Relaxed surfaces of Nb4GaC2 (Cmcm)

Miller indices refer to the conventional cell with roughly a = 3.3 Å, b = 10.7 Å, c = 11.3 Å. A slab's termination, or an adsorbate's site, needn't be the most stable one. Unless it was free, the lattice is the bulk crystal's, which may come from another functional.

A (130) slab with O added as an adsorbate (C16Ga8Nb32O), relaxed in r2SCAN with the first 32 atoms held:
57
Lattice="7.2411 0 0 0 11.1959 0 0 0 23.5484" pbc="T T F"
Ga 6.866 8.397 5.925
Nb 2.219 8.397 6.502
Nb 4.754 6.795 6.579
Nb 4.754 9.999 6.579
C 2.628 6.262 6.683
C 2.628 10.532 6.683
C 5.531 0.734 7.025
C 5.531 4.864 7.025
Nb 0.432 5.658 7.08
Nb 0.432 11.135 7.08
Ga 1.293 2.799 7.239
Nb 3.437 1.202 7.445
Nb 3.437 4.396 7.445
Nb 5.964 2.799 7.534
Ga 4.618 8.397 8.602
Nb 7.216 8.397 8.656
Nb 2.518 6.789 8.887
Nb 2.518 10.005 8.887
C 0.382 6.287 9.13
C 0.382 10.507 9.13
Nb 5.439 5.633 9.336
Nb 5.439 11.161 9.336
C 3.272 0.719 9.551
C 3.272 4.879 9.551
Nb 1.153 1.244 9.819
Nb 1.153 4.354 9.819
Nb 3.722 2.799 9.915
Ga 6.281 2.799 10.06
Ga 2.364 8.397 10.988
Nb 4.923 8.397 11.133
Nb 0.251 6.842 11.23
Nb 0.251 9.952 11.23
C 5.371 6.306 11.504
C 5.371 10.487 11.504
Nb 3.201 0.037 11.712
Nb 3.201 5.561 11.712
C 1.011 0.691 11.913
C 1.011 4.907 11.913
Nb 6.112 1.215 12.16
Nb 6.112 4.383 12.159
Nb 1.429 2.799 12.367
Ga 3.999 2.799 12.438
Nb 2.67 8.397 13.539
Nb 5.194 6.785 13.605
Nb 5.194 10.009 13.605
Ga 0.097 8.397 13.775
Nb 1.029 0.145 13.972
Nb 1.029 5.453 13.972
C 3.112 6.328 14.031
C 3.112 10.466 14.031
C 6.065 0.646 14.289
C 6.065 4.952 14.289
Nb 3.894 1.256 14.516
Nb 3.894 4.342 14.517
Nb 6.351 2.799 14.689
Ga 1.656 2.799 15.056
O 4.679 2.799 15.753

A (130) slab with O added as an adsorbate (C16Ga8Nb32O), relaxed in HSE06+D4 with the first 32 atoms held:
57
Lattice="7.2411 0 0 0 11.1959 0 0 0 23.5484" pbc="T T F"
Ga 6.866 8.397 5.925
Nb 2.219 8.397 6.502
Nb 4.754 6.795 6.579
Nb 4.754 9.999 6.579
C 2.628 6.262 6.683
C 2.628 10.532 6.683
C 5.531 0.734 7.025
C 5.531 4.864 7.025
Nb 0.432 5.658 7.08
Nb 0.432 11.135 7.08
Ga 1.293 2.799 7.239
Nb 3.437 1.202 7.445
Nb 3.437 4.396 7.445
Nb 5.964 2.799 7.534
Ga 4.618 8.397 8.602
Nb 7.216 8.397 8.656
Nb 2.518 6.789 8.887
Nb 2.518 10.005 8.887
C 0.382 6.287 9.13
C 0.382 10.507 9.13
Nb 5.439 5.633 9.336
Nb 5.439 11.161 9.336
C 3.272 0.719 9.551
C 3.272 4.879 9.551
Nb 1.153 1.244 9.819
Nb 1.153 4.354 9.819
Nb 3.722 2.799 9.915
Ga 6.281 2.799 10.06
Ga 2.364 8.397 10.988
Nb 4.923 8.397 11.133
Nb 0.251 6.842 11.23
Nb 0.251 9.952 11.23
C 5.366 6.316 11.479
C 5.366 10.478 11.48
Nb 3.186 0.036 11.681
Nb 3.186 5.562 11.681
C 0.996 0.694 11.882
C 0.996 4.904 11.882
Nb 6.094 1.199 12.114
Nb 6.094 4.399 12.114
Nb 1.408 2.799 12.311
Ga 3.991 2.799 12.4
Nb 2.653 8.397 13.516
Nb 5.168 6.778 13.565
Nb 5.168 10.016 13.565
Ga 0.072 8.397 13.723
Nb 1 0.147 13.925
Nb 1 5.452 13.925
C 3.09 6.328 13.981
C 3.09 10.466 13.98
C 6.044 0.651 14.229
C 6.044 4.947 14.229
Nb 3.882 1.251 14.445
Nb 3.882 4.347 14.446
Nb 6.316 2.799 14.606
Ga 1.628 2.799 14.976
O 4.655 2.799 15.666
